Relaxed structures from a DFT study of an adatom of Pt on free-standing monolayer 1T-SnS2

They can include metastable forms and reference structures, such as a clean host or a free molecule. Learned potentials proposed many of the starting structures, and made any amorphous part.

A slab (PtS72Sn36, charge +2), relaxed in r2SCAN+rVV10:
109
Lattice="21.931 0 0 -10.9655 18.9928 0 0 0 19" pbc="T T F"
S 19.942 1.159 7.847
S 1.993 1.148 7.867
S 10.98 16.687 7.86
S 14.583 4.218 8.049
S 18.233 4.25 7.998
S -1.816 7.404 8.036
S 16.426 7.392 8.016
S 14.614 10.53 8.017
S -3.64 10.56 8.033
S -5.461 13.719 8.037
S 12.797 13.669 8.005
S 5.487 1.048 8.1
S 12.786 1.048 8.114
S 16.428 1.049 8.076
S 9.134 1.052 8.12
S 0.005 4.228 8.056
S 3.648 4.225 8.104
S 7.296 4.214 8.108
S 10.94 4.209 8.095
S 1.841 7.391 8.106
S 5.478 7.386 8.122
S 9.115 7.374 8.097
S 12.766 7.372 8.052
S 10.943 10.526 8.054
S 0.028 10.568 8.089
S 3.673 10.567 8.134
S 7.302 10.554 8.119
S -1.799 13.732 8.089
S 1.859 13.735 8.136
S 9.125 13.71 8.088
S -7.306 16.885 8.062
S -3.646 16.891 8.107
S 0.02 16.89 8.132
S 7.347 16.902 8.148
S 5.505 13.742 8.158
S 3.685 16.888 8.154
Sn 10.961 18.99 8.482
Sn 18.222 0.034 9.548
Sn 1.817 3.235 9.544
Sn 16.4 3.197 9.501
Sn -1.9 3.294 9.465
Sn 14.6 6.339 9.51
Sn -3.683 6.387 9.482
Sn -0.014 6.389 9.541
Sn -5.48 9.496 9.488
Sn -1.825 9.519 9.518
Sn 12.789 9.476 9.512
Sn -7.274 12.607 9.483
Sn 10.968 12.609 9.509
Sn -3.633 12.651 9.518
Sn -9.056 15.7 9.476
Sn -5.437 15.784 9.545
Sn -7.247 18.955 9.539
Sn 10.966 0.002 9.596
Sn 14.599 0.011 9.592
Sn 5.489 3.171 9.564
Sn 9.131 3.165 9.582
Sn 12.77 3.171 9.559
Sn 7.305 6.328 9.583
Sn 10.953 6.325 9.552
Sn 3.658 6.355 9.586
Sn 1.832 9.519 9.58
Sn 5.484 9.497 9.599
Sn 9.131 9.477 9.562
Sn 7.309 12.641 9.6
Sn 0.013 12.669 9.575
Sn 3.66 12.667 9.618
Sn -1.806 15.819 9.58
Sn 1.834 15.829 9.616
Sn 5.477 15.826 9.642
Sn 9.139 15.773 9.561
Sn -3.631 18.985 9.584
S 18.297 2.144 10.944
Pt 0.22 0.097 11.028
S 3.551 2.047 10.987
S 7.27 2.096 11.047
S 10.958 2.114 11.05
S 14.633 2.132 11.02
S -1.872 5.337 10.966
S 1.783 5.273 11.039
S 5.45 5.251 11.048
S 9.127 5.271 11.042
S 12.796 5.283 11.007
S 16.451 5.289 10.961
S 10.972 8.442 11.009
S 14.626 8.445 10.969
S -3.666 8.457 10.967
S -0.015 8.458 11.02
S -5.472 11.586 10.967
S -1.832 11.604 11.008
S 9.164 11.611 11.027
S 12.807 11.604 10.964
S -7.274 14.694 10.97
S -3.646 14.749 11.021
S 11.008 14.785 10.956
S -5.508 17.901 11.04
S -0.2 2.318 11.108
S 3.642 8.44 11.062
S 7.309 8.435 11.052
S 1.826 11.611 11.062
S 5.495 11.612 11.079
S 0.003 14.769 11.062
S 3.666 14.78 11.097
S 7.352 14.8 11.081
S -1.836 17.927 11.061
S 1.836 17.947 11.075
S 5.523 17.963 11.074
S 9.195 17.993 11.052
S -9.029 17.641 11.153

A slab (PtS72Sn36, charge +2, net moment 2 μB), relaxed in r2SCAN+rVV10:
109
Lattice="21.931 0 0 -10.9655 18.9928 0 0 0 19" pbc="T T F"
S 1.989 1.149 7.884
S 19.947 1.147 7.879
S 10.966 16.7 7.883
S 5.504 1.06 8.07
S 9.144 1.061 8.085
S 12.788 1.06 8.081
S 16.431 1.056 8.062
S 0.004 4.216 8.083
S 3.67 4.238 8.072
S 7.319 4.227 8.082
S 10.965 4.224 8.084
S 14.613 4.226 8.069
S 18.267 4.237 8.059
S -1.823 7.384 8.087
S 1.831 7.384 8.096
S 5.491 7.39 8.093
S 9.14 7.386 8.09
S 12.79 7.386 8.081
S 16.443 7.389 8.075
S 7.312 10.545 8.092
S 10.965 10.543 8.077
S 14.619 10.546 8.078
S -3.655 10.552 8.084
S 0.004 10.551 8.09
S 3.661 10.551 8.097
S -5.484 13.721 8.088
S -1.827 13.719 8.088
S 1.832 13.718 8.093
S 5.487 13.718 8.098
S 9.13 13.699 8.07
S 12.801 13.7 8.065
S -7.314 16.888 8.084
S -3.657 16.886 8.092
S 0.002 16.886 8.09
S 3.66 16.883 8.092
S 7.318 16.885 8.086
Sn 0.002 0.001 8.537
Sn -1.861 3.247 9.522
Sn 1.864 3.247 9.53
Sn 5.514 3.184 9.541
Sn 16.42 3.184 9.526
Sn 14.612 6.337 9.546
Sn -3.671 6.364 9.544
Sn -5.482 9.497 9.549
Sn -7.29 12.632 9.549
Sn 10.967 12.628 9.535
Sn -9.084 15.758 9.526
Sn 9.086 15.756 9.531
Sn -7.22 18.983 9.53
Sn 7.224 18.983 9.526
Sn 7.348 0 9.555
Sn 10.967 0.001 9.556
Sn 14.585 0 9.55
Sn 9.149 3.172 9.557
Sn 12.785 3.172 9.55
Sn 7.322 6.337 9.562
Sn 10.967 6.332 9.557
Sn 0.001 6.375 9.567
Sn 3.674 6.364 9.56
Sn -1.826 9.511 9.555
Sn 1.829 9.511 9.564
Sn 5.484 9.497 9.566
Sn 9.139 9.486 9.56
Sn 12.795 9.486 9.551
Sn 7.293 12.631 9.56
Sn -3.642 12.656 9.554
Sn 0.001 12.663 9.558
Sn 3.645 12.656 9.566
Sn -5.443 15.806 9.566
Sn -1.815 15.822 9.558
Sn 1.817 15.821 9.56
Sn 5.446 15.806 9.57
S 3.611 2.085 10.973
S 7.299 2.106 11.019
S 10.969 2.109 11.024
S 14.637 2.108 11.01
S 18.321 2.087 10.964
S -1.829 5.291 11.023
S 1.828 5.291 11.031
S 5.474 5.266 11.023
S 9.138 5.274 11.027
S 12.801 5.274 11.019
S 16.461 5.267 11.006
S -3.654 8.446 11.022
S 3.654 8.447 11.037
S 7.311 8.443 11.033
S 10.97 8.446 11.024
S 14.626 8.443 11.018
S -0.001 8.453 11.034
S -5.477 11.605 11.024
S -1.826 11.608 11.027
S 1.825 11.609 11.034
S 5.479 11.607 11.038
S 9.145 11.623 11.02
S 12.793 11.621 11.013
S -7.297 14.765 11.026
S -3.645 14.766 11.032
S 0 14.771 11.03
S 3.646 14.769 11.038
S 7.299 14.767 11.033
S 10.968 14.824 10.97
S -5.468 17.931 11.03
S -1.822 17.935 11.03
S 1.826 17.936 11.029
S 5.471 17.933 11.027
Pt 0.002 0.002 11.085
S 0 2.277 11.12
S -8.994 17.855 11.121
S 8.997 17.858 11.121

A slab (PtS72Sn36), relaxed in r2SCAN+rVV10:
109
Lattice="21.931 0 0 -10.9655 18.9928 0 0 0 19" pbc="T T F"
S 1.987 1.148 7.905
S 19.945 1.146 7.906
S 10.965 16.7 7.905
S -3.658 10.55 8.046
S 3.66 10.55 8.047
S 0 10.553 8.039
S -1.826 13.717 8.039
S 1.827 13.717 8.039
S 0.001 16.887 8.047
S 5.481 1.048 8.103
S 16.451 1.047 8.103
S 9.136 1.061 8.072
S 12.795 1.061 8.072
S 3.648 4.223 8.104
S 7.302 4.216 8.088
S 10.966 4.222 8.079
S 14.63 4.216 8.087
S 18.284 4.223 8.103
S 0.001 4.257 8.086
S -1.83 7.394 8.061
S 1.832 7.394 8.061
S 5.487 7.381 8.072
S 9.139 7.386 8.079
S 12.793 7.386 8.079
S 16.445 7.382 8.072
S 7.317 10.551 8.072
S 10.966 10.562 8.087
S 14.615 10.551 8.072
S -5.477 13.71 8.06
S 5.479 13.71 8.061
S 9.133 13.724 8.103
S 12.799 13.723 8.103
S -7.278 16.865 8.084
S -3.646 16.882 8.061
S 3.647 16.882 8.061
S 7.28 16.866 8.086
Sn 0.001 0.001 8.611
Sn 9.138 3.167 9.547
Sn 12.794 3.167 9.547
Sn 7.312 6.33 9.547
Sn 10.966 6.331 9.544
Sn 14.621 6.331 9.547
Sn -3.657 6.354 9.547
Sn 0.001 6.366 9.543
Sn 3.658 6.354 9.548
Sn -5.48 9.498 9.528
Sn -1.828 9.506 9.512
Sn 1.829 9.506 9.512
Sn 5.481 9.498 9.528
Sn 9.139 9.496 9.547
Sn 12.793 9.497 9.547
Sn -7.291 12.649 9.547
Sn 7.292 12.649 9.548
Sn -3.647 12.657 9.511
Sn 0.001 12.662 9.499
Sn 3.648 12.657 9.512
Sn -5.452 15.81 9.542
Sn -1.818 15.823 9.512
Sn 1.82 15.823 9.512
Sn 5.454 15.811 9.542
Sn -3.634 18.983 9.548
Sn 0.001 18.991 9.528
Sn 3.635 18.984 9.548
Sn -1.819 3.223 9.589
Sn 1.82 3.223 9.59
Sn 5.48 3.164 9.57
Sn 16.451 3.164 9.568
Sn 10.966 12.666 9.569
Sn -9.084 15.806 9.588
Sn 9.085 15.806 9.59
Sn -7.264 18.958 9.588
Sn 7.265 18.958 9.591
S 3.632 2.097 11.017
S 7.316 2.107 11.017
S 10.966 2.106 11.005
S 14.616 2.107 11.017
S 18.299 2.098 11.017
S 5.483 5.283 11.018
S 9.14 5.277 11.011
S 12.792 5.277 11.011
S 16.449 5.283 11.017
S -1.84 5.354 11.026
S 1.841 5.355 11.026
S 7.307 8.444 11.005
S 10.966 8.44 11.011
S 14.625 8.444 11.005
S -3.658 8.465 10.996
S 0 8.474 10.99
S 3.658 8.465 10.996
S -5.463 11.593 10.996
S -1.821 11.61 10.975
S 1.822 11.61 10.975
S 5.464 11.593 10.996
S 9.132 11.604 11.018
S 12.8 11.605 11.017
S -7.248 14.722 11.025
S 7.249 14.723 11.026
S -3.627 14.756 10.99
S 0 14.766 10.975
S 3.628 14.757 10.99
S 10.967 14.799 11.017
S -5.408 17.91 11.026
S -1.805 17.929 10.996
S 1.807 17.929 10.996
S 5.409 17.909 11.026
Pt 0.001 0.001 11.095
S 0.001 2.307 11.095
S -8.966 17.839 11.094
S 8.969 17.84 11.095

A slab (PtS72Sn36, charge +1, net moment 1 μB), relaxed in r2SCAN+rVV10:
109
Lattice="21.931 0 0 -10.9655 18.9928 0 0 0 19" pbc="T T F"
S 1.999 1.154 7.896
S 19.95 1.153 7.884
S 10.973 16.701 7.886
S 18.253 4.238 8.035
S -1.822 7.4 8.034
S 16.432 7.387 8.029
S 14.613 10.538 8.03
S -3.649 10.555 8.025
S -5.469 13.715 8.035
S 12.796 13.688 8.037
S 5.477 1.045 8.114
S 16.448 1.045 8.091
S 9.135 1.057 8.097
S 12.793 1.054 8.091
S 0.005 4.24 8.068
S 3.644 4.221 8.114
S 7.294 4.211 8.104
S 10.95 4.214 8.085
S 14.604 4.214 8.06
S 1.839 7.394 8.078
S 5.482 7.383 8.099
S 9.124 7.376 8.086
S 12.776 7.376 8.057
S 10.951 10.541 8.062
S 0.017 10.562 8.054
S 3.669 10.56 8.087
S 7.309 10.552 8.094
S -1.81 13.727 8.054
S 1.847 13.728 8.083
S 5.494 13.727 8.107
S 9.129 13.721 8.093
S -7.292 16.877 8.069
S -3.643 16.889 8.078
S 0.014 16.89 8.086
S 3.67 16.887 8.106
S 7.318 16.887 8.118
Sn 0.008 0.005 8.558
Sn 12.78 3.168 9.548
Sn 16.423 3.18 9.526
Sn -1.869 3.269 9.512
Sn 10.957 6.326 9.545
Sn 14.609 6.334 9.517
Sn -3.673 6.375 9.498
Sn -0.007 6.38 9.53
Sn -5.48 9.498 9.493
Sn -1.826 9.514 9.501
Sn 1.831 9.513 9.539
Sn 12.79 9.484 9.518
Sn -7.281 12.625 9.5
Sn 10.966 12.632 9.529
Sn -3.639 12.654 9.501
Sn 0.008 12.666 9.528
Sn -9.069 15.74 9.514
Sn -5.443 15.797 9.531
Sn -1.811 15.822 9.539
Sn 10.967 0 9.561
Sn 14.605 0.002 9.569
Sn 1.812 3.229 9.583
Sn 5.48 3.164 9.578
Sn 9.132 3.164 9.566
Sn 7.306 6.326 9.567
Sn 3.658 6.354 9.568
Sn 5.483 9.498 9.563
Sn 9.134 9.484 9.551
Sn 7.303 12.648 9.572
Sn 3.655 12.663 9.562
Sn 1.829 15.827 9.561
Sn 5.468 15.819 9.588
Sn 9.115 15.796 9.579
Sn -7.262 18.948 9.584
Sn -3.633 18.984 9.567
Sn 7.273 18.989 9.579
S 3.589 2.072 11.016
S 7.296 2.099 11.037
S 10.963 2.11 11.026
S 14.625 2.121 11.015
S 18.3 2.128 10.972
S 1.81 5.323 11.031
S 5.466 5.268 11.038
S 9.134 5.273 11.027
S 12.796 5.28 11.003
S 16.451 5.288 10.976
S -1.864 5.352 10.981
S 7.308 8.439 11.028
S 10.971 8.441 11.004
S 14.627 8.444 10.974
S -3.663 8.463 10.966
S -0.01 8.467 10.994
S 3.649 8.456 11.027
S -5.467 11.589 10.967
S -1.827 11.607 10.98
S 1.823 11.612 11.013
S 5.481 11.605 11.035
S 9.149 11.606 11.017
S 12.805 11.603 10.978
S -7.262 14.703 10.983
S -3.637 14.75 10.994
S 0.002 14.766 11.012
S 3.649 14.769 11.04
S 10.992 14.785 10.974
S -5.45 17.9 11.033
S -1.818 17.925 11.025
S 1.826 17.938 11.033
S 9.113 17.923 11.05
Pt 0.181 0.106 11.069
S -0.117 2.366 11.115
S 7.305 14.765 11.051
S -8.977 17.709 11.116
S 5.473 17.937 11.05

A slab (PtS72Sn36, charge +2, net moment 2 μB), relaxed in HSE06:
109
Lattice="21.9573 0 0 -10.9787 19.0156 0 0 0 19" pbc="T T F"
S 1.98 1.143 7.892
S 19.978 1.143 7.891
S 10.978 16.73 7.893
S 5.505 1.057 8.059
S 9.153 1.057 8.07
S 12.805 1.057 8.07
S 16.452 1.056 8.059
S 0.001 4.213 8.092
S 3.668 4.24 8.06
S 7.326 4.23 8.057
S 10.979 4.227 8.062
S 14.631 4.231 8.057
S 18.29 4.241 8.059
S -1.825 7.392 8.091
S 1.826 7.392 8.09
S 5.492 7.399 8.072
S 9.15 7.396 8.063
S 12.809 7.395 8.063
S 16.467 7.399 8.072
S -3.658 10.565 8.087
S 0 10.563 8.091
S 3.659 10.565 8.086
S 7.318 10.561 8.073
S 10.979 10.556 8.059
S 14.641 10.561 8.073
S -5.49 13.739 8.091
S -1.83 13.734 8.09
S 1.831 13.734 8.09
S 5.491 13.739 8.091
S 9.141 13.719 8.061
S 12.817 13.719 8.061
S -7.331 16.91 8.091
S -3.665 16.901 8.089
S 0.001 16.902 8.084
S 3.666 16.901 8.09
S 7.332 16.909 8.093
Sn 0 0 8.549
Sn 7.357 -0.001 9.529
Sn 10.979 0 9.529
Sn 14.6 -0.001 9.53
Sn 5.522 3.189 9.504
Sn 9.16 3.175 9.517
Sn 12.798 3.175 9.518
Sn 16.435 3.189 9.504
Sn -1.868 3.254 9.515
Sn 1.869 3.253 9.515
Sn 7.33 6.345 9.519
Sn 10.979 6.339 9.515
Sn 14.629 6.345 9.519
Sn -3.677 6.373 9.531
Sn 3.677 6.372 9.531
Sn -5.488 9.508 9.533
Sn -1.829 9.522 9.543
Sn 1.83 9.522 9.543
Sn 5.489 9.508 9.532
Sn 9.149 9.496 9.52
Sn 12.809 9.496 9.52
Sn -7.298 12.645 9.532
Sn 7.299 12.645 9.533
Sn 10.979 12.639 9.507
Sn -3.647 12.67 9.543
Sn 0.001 12.677 9.543
Sn 3.648 12.67 9.543
Sn -9.095 15.771 9.515
Sn -1.817 15.84 9.541
Sn 1.818 15.84 9.541
Sn 9.096 15.77 9.517
Sn -7.227 19.007 9.515
Sn 7.226 19.008 9.515
Sn 0 6.384 9.554
Sn -5.449 15.824 9.553
Sn 5.45 15.824 9.555
S 3.62 2.09 10.933
S 18.336 2.091 10.932
S 10.98 14.836 10.934
S 7.308 2.112 10.968
S 10.979 2.114 10.974
S 14.649 2.112 10.968
S -1.833 5.297 10.996
S 1.834 5.297 10.995
S 5.484 5.273 10.97
S 9.148 5.281 10.969
S 12.81 5.281 10.969
S 16.474 5.272 10.969
S -3.66 8.456 10.993
S 0.001 8.463 11.004
S 3.661 8.455 10.992
S 7.32 8.451 10.977
S 10.979 8.453 10.97
S 14.638 8.451 10.977
S -5.486 11.618 10.993
S -1.828 11.622 10.999
S 1.829 11.622 10.999
S 5.487 11.617 10.993
S 9.154 11.631 10.972
S 12.804 11.631 10.971
S -7.307 14.781 10.996
S -3.648 14.785 11.003
S 0 14.789 10.998
S 3.649 14.784 11.004
S 7.308 14.78 10.997
S -5.474 17.955 10.994
S -1.825 17.959 10.99
S 1.826 17.959 10.99
S 5.475 17.955 10.995
Pt -0.001 0.001 11.109
S 0 2.278 11.094
S -9.008 17.879 11.094
S 9.007 17.878 11.095

A slab (PtS72Sn36, charge +2), relaxed in HSE06:
109
Lattice="21.9573 0 0 -10.9787 19.0156 0 0 0 19" pbc="T T F"
S 1.977 1.141 7.915
S 19.964 1.161 7.867
S 10.989 16.709 7.876
S 18.254 4.255 8.012
S 16.446 7.402 8.028
S 14.632 10.544 8.033
S 12.812 13.685 8.024
S 5.478 1.044 8.134
S 9.138 1.05 8.136
S 12.801 1.046 8.128
S 16.448 1.048 8.094
S 0.005 4.229 8.084
S 3.645 4.223 8.133
S 7.299 4.215 8.125
S 10.95 4.212 8.104
S 14.599 4.222 8.058
S -1.817 7.415 8.052
S 1.842 7.399 8.127
S 5.479 7.39 8.142
S 9.121 7.378 8.109
S 12.78 7.38 8.062
S 10.956 10.533 8.065
S -3.645 10.574 8.05
S 0.029 10.582 8.108
S 7.307 10.563 8.136
S -5.468 13.736 8.058
S -1.8 13.748 8.108
S 9.133 13.719 8.101
S -7.317 16.906 8.094
S -3.652 16.909 8.127
S 0.022 16.908 8.149
S 3.677 10.58 8.155
S 1.864 13.752 8.158
S 5.513 13.763 8.183
S 3.698 16.907 8.179
S 7.371 16.933 8.187
Sn 10.956 19.005 8.5
Sn 16.414 3.201 9.497
Sn -1.908 3.306 9.469
Sn 10.963 6.329 9.545
Sn 14.615 6.345 9.504
Sn -3.691 6.399 9.479
Sn -0.017 6.401 9.546
Sn -5.488 9.509 9.487
Sn -1.828 9.532 9.519
Sn 12.803 9.483 9.508
Sn -7.283 12.62 9.487
Sn 10.98 12.614 9.505
Sn -3.637 12.666 9.521
Sn -9.069 15.713 9.486
Sn 10.977 0 9.594
Sn 14.616 0.011 9.597
Sn 18.243 0.044 9.558
Sn 1.813 3.241 9.566
Sn 5.492 3.171 9.569
Sn 9.138 3.165 9.578
Sn 12.782 3.173 9.552
Sn 7.31 6.33 9.583
Sn 3.66 6.361 9.594
Sn 1.833 9.53 9.585
Sn 5.489 9.506 9.603
Sn 9.139 9.482 9.56
Sn 0.013 12.684 9.578
Sn 3.665 12.682 9.624
Sn 7.317 12.653 9.603
Sn -5.442 15.801 9.553
Sn -1.807 15.838 9.582
Sn 1.838 15.848 9.62
Sn 9.16 15.778 9.56
Sn -7.264 18.964 9.572
Sn -3.639 19.004 9.591
Sn 5.486 15.844 9.66
S 18.315 2.15 10.931
S 16.468 5.294 10.94
S 14.641 8.451 10.95
S 12.82 11.612 10.947
S 11.016 14.785 10.941
S 3.537 2.043 10.991
S 7.278 2.097 11.035
S 10.969 2.115 11.029
S 14.647 2.136 11.002
S 1.783 5.287 11.033
S 5.455 5.252 11.037
S 9.137 5.273 11.022
S 12.808 5.286 10.984
S -1.882 5.351 10.952
S 7.317 8.44 11.037
S 10.984 8.446 10.988
S -3.674 8.469 10.951
S -0.018 8.471 11.008
S -5.48 11.599 10.954
S -1.834 11.617 10.995
S 9.174 11.616 11.009
S -7.283 14.711 10.963
S -3.648 14.764 11.01
S 0.004 14.787 11.049
S -5.505 17.917 11.036
S -1.834 17.948 11.046
S 9.259 18.023 11.031
Pt 0.242 0.142 11.052
S -0.223 2.349 11.122
S 3.646 8.451 11.051
S 1.828 11.626 11.052
S 5.502 11.625 11.067
S 3.67 14.797 11.091
S 7.369 14.818 11.069
S -9.056 17.653 11.133
S 1.839 17.969 11.06
S 5.538 17.99 11.067

A slab (PtS72Sn36, charge -1, net moment 1 μB), relaxed in r2SCAN+rVV10:
109
Lattice="21.931 0 0 -10.9655 18.9928 0 0 0 19" pbc="T T F"
S 1.996 1.157 7.898
S 19.932 1.154 7.903
S 10.961 16.687 7.899
S -1.825 7.396 8.049
S 1.823 7.396 8.049
S -3.661 10.549 8.03
S -0.001 10.544 8.019
S 3.659 10.55 8.034
S -5.474 13.716 8.042
S -1.835 13.721 8.016
S 1.834 13.722 8.02
S -3.65 16.876 8.043
S 0 16.89 8.031
S 5.47 1.055 8.094
S 9.144 1.07 8.061
S 12.787 1.068 8.065
S 16.459 1.054 8.101
S 3.644 4.214 8.098
S 7.301 4.217 8.082
S 10.964 4.212 8.074
S 14.628 4.216 8.085
S 18.282 4.213 8.099
S -0.001 4.256 8.083
S 5.496 7.386 8.063
S 9.128 7.391 8.073
S 12.799 7.391 8.073
S 16.432 7.385 8.062
S 7.316 10.541 8.064
S 14.61 10.541 8.059
S 10.963 10.562 8.081
S 5.471 13.716 8.051
S 9.139 13.73 8.099
S 12.786 13.729 8.093
S -7.282 16.867 8.074
S 3.648 16.876 8.051
S 7.279 16.867 8.086
Sn 0 0 8.609
Sn 10.964 0 9.518
Sn 9.136 3.168 9.543
Sn 12.792 3.168 9.545
Sn 7.31 6.331 9.543
Sn 10.964 6.332 9.541
Sn 14.618 6.332 9.544
Sn -3.659 6.354 9.541
Sn -0.001 6.366 9.536
Sn 3.656 6.353 9.541
Sn -5.483 9.498 9.516
Sn -1.83 9.506 9.495
Sn 1.828 9.506 9.497
Sn 5.481 9.498 9.519
Sn 9.138 9.497 9.543
Sn 12.79 9.498 9.541
Sn 7.292 12.65 9.543
Sn -7.294 12.651 9.536
Sn -3.649 12.658 9.492
Sn -0.001 12.663 9.478
Sn 3.647 12.657 9.498
Sn -5.454 15.811 9.528
Sn -1.821 15.825 9.493
Sn 1.818 15.825 9.497
Sn 5.452 15.811 9.538
Sn -3.636 18.985 9.536
Sn 3.634 18.985 9.544
Sn -1.82 3.221 9.589
Sn 1.818 3.22 9.589
Sn 5.478 3.165 9.565
Sn 16.45 3.165 9.569
Sn 10.964 12.667 9.564
Sn -9.088 15.809 9.581
Sn 9.086 15.809 9.591
Sn -7.268 18.96 9.581
Sn 7.266 18.959 9.591
S 3.634 2.098 11.015
S 7.317 2.115 11.013
S 10.963 2.106 11
S 14.612 2.117 11.018
S 18.295 2.101 11.02
S 5.491 5.28 11.016
S 9.13 5.273 11.011
S 12.799 5.274 11.012
S 16.439 5.281 11.017
S -1.832 5.357 11.023
S 1.83 5.355 11.024
S 7.305 8.445 11.001
S 14.624 8.447 10.999
S -3.657 8.476 10.986
S -0.002 8.478 10.977
S 3.655 8.474 10.988
S 10.966 8.451 11.01
S -5.456 11.592 10.983
S -1.829 11.609 10.957
S 1.825 11.608 10.96
S 5.453 11.59 10.988
S 9.14 11.6 11.016
S 12.791 11.601 11.012
S -7.244 14.732 11.016
S 7.243 14.731 11.025
S -3.626 14.755 10.972
S -0.002 14.772 10.958
S 3.622 14.755 10.979
S 10.967 14.798 11.015
S -5.413 17.901 11.017
S -1.801 17.923 10.984
S 1.796 17.923 10.988
S 5.411 17.903 11.026
Pt 0.001 0.001 11.097
S -0.002 2.308 11.1
S -8.967 17.839 11.092
S 8.966 17.84 11.102

A slab (PtS72Sn36, charge -2), relaxed in r2SCAN+rVV10:
109
Lattice="21.931 0 0 -10.9655 18.9928 0 0 0 19" pbc="T T F"
S 2.012 1.162 7.893
S 19.917 1.162 7.898
S 10.965 16.669 7.905
S 5.465 1.058 8.101
S 9.157 1.074 8.076
S 12.777 1.074 8.079
S 16.466 1.06 8.107
S 3.648 4.207 8.096
S 7.303 4.219 8.089
S 10.967 4.202 8.082
S 14.629 4.22 8.095
S 18.282 4.208 8.105
S -0.003 4.265 8.083
S -1.815 7.41 8.071
S 1.812 7.411 8.066
S 5.506 7.398 8.074
S 9.12 7.402 8.083
S 12.814 7.402 8.086
S 16.426 7.398 8.081
S -0.001 10.542 8.058
S 7.316 10.533 8.081
S 14.616 10.533 8.083
S -3.657 10.555 8.068
S 3.655 10.556 8.065
S 10.966 10.565 8.098
S -5.46 13.722 8.075
S -1.84 13.727 8.059
S 1.841 13.727 8.059
S 5.46 13.723 8.076
S 9.149 13.735 8.112
S 12.783 13.735 8.111
S -7.277 16.864 8.093
S -3.646 16.862 8.071
S 0 16.886 8.065
S 3.647 16.864 8.073
S 7.277 16.865 8.095
Sn 0 0.002 8.606
Sn 10.966 0.003 9.542
Sn -5.483 9.5 9.547
Sn -1.829 9.508 9.534
Sn 1.829 9.508 9.531
Sn 5.482 9.5 9.542
Sn -3.649 12.66 9.535
Sn 0 12.665 9.525
Sn 3.649 12.661 9.535
Sn -1.82 15.828 9.532
Sn 1.821 15.828 9.533
Sn -1.82 3.221 9.588
Sn 1.818 3.22 9.58
Sn 5.479 3.166 9.569
Sn 9.137 3.171 9.553
Sn 12.793 3.17 9.558
Sn 16.451 3.167 9.577
Sn 7.311 6.333 9.553
Sn 10.965 6.334 9.553
Sn 14.619 6.333 9.559
Sn -3.658 6.354 9.559
Sn 0 6.367 9.552
Sn 3.657 6.354 9.55
Sn 9.139 9.498 9.559
Sn 12.791 9.498 9.56
Sn -7.294 12.653 9.564
Sn 7.295 12.653 9.564
Sn 10.965 12.668 9.582
Sn -9.089 15.81 9.598
Sn -5.454 15.814 9.559
Sn 5.454 15.814 9.56
Sn 9.09 15.812 9.598
Sn -7.27 18.962 9.592
Sn -3.637 18.989 9.554
Sn 3.638 18.989 9.56
Sn 7.271 18.963 9.594
S 3.631 2.102 11.018
S 7.314 2.132 11.027
S 10.964 2.112 11.018
S 14.615 2.132 11.033
S 18.299 2.102 11.026
S -1.821 5.348 11.038
S 1.822 5.347 11.032
S 5.499 5.273 11.025
S 9.119 5.268 11.024
S 12.809 5.269 11.028
S 16.431 5.275 11.033
S 7.307 8.443 11.018
S 14.623 8.445 11.023
S -3.657 8.479 11.018
S 0.001 8.473 11.009
S 3.657 8.479 11.012
S 10.964 8.463 11.029
S -5.452 11.589 11.02
S -1.838 11.604 11.004
S 1.837 11.604 11.002
S 5.451 11.588 11.018
S 9.15 11.594 11.037
S 12.78 11.596 11.037
S -7.245 14.746 11.045
S 7.247 14.746 11.046
S -3.628 14.761 11.012
S 0 14.788 11.002
S 3.628 14.761 11.013
S 10.966 14.8 11.032
S -5.425 17.903 11.039
S -1.795 17.926 11.013
S 1.794 17.926 11.015
S 5.426 17.902 11.043
Pt 0.004 0.009 11.097
S 0.001 2.311 11.098
S -8.968 17.843 11.106
S 8.971 17.845 11.107
